Relaxed structures from a DFT study of the reaction Mg-O + H2O → Mg-OH + H-O of one molecule with one Mg-O bond in amorphous MgAl2O4

They can include metastable forms, forms that only their symmetry keeps from distorting, and reference structures, such as a clean host or a free molecule. Many lattices were held, and may come from another functional. Learned potentials proposed many of the starting structures, and made any amorphous part.

A cell of the film after the reaction (30 Al, 2 H, 15 Mg and 61 O atoms), relaxed in r2SCAN+rVV10:
108
Lattice="10.4518 0.0204 -0.0402 0.0217 10.2673 0.183 -0.0397 0.1806 10.4863" pbc="T T T"
O 2.305 0.312 0.043
O 1.299 7.826 0.34
O 7.133 3.406 0.442
O 3.924 7.947 0.455
Mg 5.051 9.52 0.47
Al 6.431 5.068 0.556
Mg 9.999 6.563 0.577
O 8.567 8.108 0.664
Al 0.907 9.513 0.695
Al 8.386 9.955 0.708
Al 8.825 2.969 1.046
O 6.501 6.769 1.01
O 3.462 2.921 1.105
O 9.706 4.571 1.066
Al 3.042 1.21 1.356
Mg 5.541 2.665 1.403
O 8.54 1.194 1.503
Al 2.551 4.431 1.468
Al 2.632 7.556 1.563
O 4.658 0.708 1.709
O 6.693 9.522 1.667
O 3.262 5.961 2.106
H 0.851 1.52 2.158
O 5.715 4.589 2.269
Al 6.987 7.867 2.279
O 0.087 9.312 2.276
O 0.212 6.411 2.487
O 1.682 1.2 2.56
H 3.717 2.877 2.657
Al 10.289 4.705 2.831
O 2.558 8.778 2.819
Al 6.006 0.359 2.888
O 9.455 2.982 2.887
O 1.621 4.056 2.982
Al 4.857 5.99 2.953
O 6.508 2.144 3.109
Al 9.99 7.857 3.118
O 5.454 7.612 3.277
Al 8.509 1.411 3.394
O 8.296 7.593 3.41
O 3.953 2.932 3.605
Al 1.158 9.821 3.747
O 7.506 10.184 4.032
Al 5.702 3.595 4.068
O 10.191 0.739 4.166
Mg 4 8.768 4.21
O 4.989 0.12 4.343
Mg 0.677 2.539 4.295
Al 2.833 4.356 4.433
O 4.443 5.182 4.473
O 0.408 8.337 4.602
O 10.168 4.675 4.678
O 7.002 4.543 4.839
Mg 7.694 8.493 5.01
Mg 3.642 1.434 5.086
O 2.317 10.181 5.069
O 8.17 1.915 5.207
Mg 6.46 1.015 5.389
O 2.15 5.703 5.43
O 2.365 2.973 5.485
Mg 8.66 3.756 5.553
O 5.248 2.569 5.66
Al 9.516 0.985 5.889
Al 0.568 5.4 6.078
O 0.058 2.4 6.207
Al 6.683 5.557 6.228
O 6.715 7.29 6.173
O 3.907 8.209 6.165
Al 10.419 8.331 6.232
O 9.018 9.405 6.284
Mg 3.706 6.28 6.455
O 9.928 6.711 6.583
Al 2.657 9.388 6.608
Al 1.539 2.902 7.079
O 5.192 5.059 7.087
Al 5.028 3.319 7.219
O 8.119 4.927 7.219
Mg 5.572 8.474 7.215
O 3.322 0.455 7.259
O 6.541 10.225 7.291
O 1.258 8.663 7.397
O 0.981 4.501 7.585
O 9.164 0.909 7.674
Al 8.186 9.729 7.984
O 3.464 3.021 8.073
Al 8.854 6.388 8.065
O 6.349 2.654 8.179
O 1.312 1.861 8.545
O 3.23 6.633 8.471
O 8.294 8.053 8.451
Al 6.154 0.976 8.583
Al 3.045 1.265 8.799
Mg 7.655 3.88 8.941
Mg 1.432 7.307 8.919
Al 10.108 1.51 8.984
Mg 3.277 4.704 9.108
O 5.752 8.065 9.146
O 10.217 6.33 9.176
O 4.672 0.869 9.477
Mg 0.243 4.465 9.559
O 7.613 5.828 9.588
O 7.433 10.382 9.648
O 9.393 2.964 9.694
Al 4.455 7.018 9.715
Al 7.326 7.583 9.934
O 4.859 5.33 10.13
O 10.001 10.448 10.295
O 1.869 4.944 10.415

A cell of the film after the gas was taken out (30 Al, 15 Mg and 60 O atoms), relaxed in r2SCAN+rVV10:
105
Lattice="10.4518 0.0204 -0.0402 0.0217 10.2673 0.183 -0.0397 0.1806 10.4863" pbc="T T T"
O 2.256 0.445 0.098
O 7.064 3.321 0.331
O 1.269 7.903 0.336
Al 6.528 5.047 0.539
O 3.891 7.955 0.498
Mg 4.974 9.561 0.455
Mg 9.871 6.53 0.586
O 8.554 8.131 0.616
Al 0.88 9.597 0.711
Al 8.323 9.951 0.709
O 6.467 6.775 0.983
Al 8.733 2.98 1.08
Mg 5.458 2.669 1.349
O 3.489 2.953 1.282
O 9.248 4.719 1.273
O 8.431 1.186 1.526
Al 2.988 1.263 1.533
Al 2.466 4.35 1.526
Al 2.557 7.54 1.571
O 4.631 0.687 1.658
O 6.623 9.453 1.683
O 3.2 5.914 2.002
O 5.866 4.583 2.216
Al 6.886 7.807 2.331
O 0.098 9.331 2.286
O 0.26 6.42 2.426
Al 4.796 5.853 2.804
Al 5.932 0.341 2.858
O 1.901 1.124 2.859
O 9.466 2.933 2.911
Al 10.147 4.75 2.865
O 2.541 8.647 2.91
O 1.517 4.068 3.023
O 6.265 2.143 3.102
Al 10.001 7.853 3.084
O 5.381 7.424 3.332
Al 8.602 1.304 3.386
O 8.288 7.602 3.365
Al 1.222 9.802 3.74
Mg 0.772 2.313 3.99
Al 5.795 3.601 4.027
O 7.453 10.194 4.016
O 4.282 4.675 4.073
O 10.151 0.638 4.178
Mg 3.968 8.646 4.284
Al 2.602 4.446 4.447
O 4.947 10.312 4.509
O 0.348 8.291 4.612
O 10.05 4.9 4.658
O 7.006 4.567 4.83
Mg 7.814 8.525 5.003
Mg 3.545 1.259 5.139
O 8.137 1.917 5.158
O 2.266 9.997 5.198
Mg 6.419 1.008 5.334
O 2.422 2.935 5.342
O 5.136 2.548 5.509
Mg 8.705 3.747 5.488
O 2.151 5.799 5.46
Al 9.508 1.036 5.875
O 0.083 2.443 6.02
Al 0.496 5.521 6.046
O 6.81 7.32 6.147
Al 6.721 5.596 6.204
O 3.946 8.175 6.321
Al -0.002 8.379 6.299
O 9.051 9.476 6.342
Mg 3.573 6.313 6.721
O 9.907 6.802 6.652
Al 2.679 9.342 6.742
O 5.137 5.099 6.894
Al 1.533 2.908 6.953
Al 4.956 3.349 7.075
O 8.124 4.944 7.209
Mg 5.675 8.456 7.225
O 3.251 0.53 7.263
O 6.536 10.258 7.275
O 0.944 4.509 7.446
O 1.266 8.631 7.489
O 9.13 1.047 7.672
O 6.286 2.695 8.039
O 3.421 3.087 8.005
Al 8.19 9.81 8.009
Al 8.817 6.428 8.091
Al 6.109 1.032 8.545
O 1.258 1.946 8.492
O 8.251 8.109 8.456
O 3.148 6.549 8.636
Al 2.987 1.332 8.828
Mg 7.619 3.868 8.895
Al 10.083 1.567 9.022
Mg 1.371 7.326 9.002
O 5.7 8.057 9.146
O 10.191 6.283 9.203
Mg 0.288 4.417 9.332
Mg 3.298 4.617 9.272
O 4.632 0.92 9.44
O 7.366 0.184 9.461
O 7.593 5.858 9.552
O 9.408 3.034 9.762
Al 4.449 6.998 9.801
Al 7.283 7.619 9.937
O 9.927 0.215 10.108
O 4.907 5.304 10.139
O 1.759 4.732 10.456
